Relaxed structures from a DFT study of gaseous V(O)Me; name: methyloxovanadium

They can include metastable forms and fragments. An ion may have rearranged or come apart. Learned potentials proposed many of the starting structures.

The neutral form of V(O)Me (1 C, 3 H, 1 O and 1 V atoms, triplet), relaxed in ωB97X-D3(BJ):
6
pbc="F F F"
V 0.093 1.467 -0.119
O -1.123 2.143 -0.851
C 0.245 -0.605 0.201
H 0.271 -0.864 1.267
H -0.626 -1.102 -0.238
H 1.141 -1.04 -0.259

The cation of V(O)Me (1 C, 3 H, 1 O and 1 V atoms, charge +1, doublet), relaxed in ωB97X-D3(BJ):
6
pbc="F F F"
V -0.013 1.425 0.023
O -1.275 1.691 -0.78
C 0.258 -0.523 0.154
H 0.253 -0.754 1.23
H -0.484 -1.128 -0.365
H 1.261 -0.71 -0.261

The anion of V(O)Me (1 C, 3 H, 1 O and 1 V atoms, charge -1, quartet), relaxed in ωB97X-D3(BJ):
6
pbc="F F F"
V -0.026 1.488 -0.123
O -1.226 2.251 -0.91
C 0.267 -0.635 0.209
H 0.339 -0.874 1.282
H -0.554 -1.236 -0.205
H 1.2 -0.995 -0.254
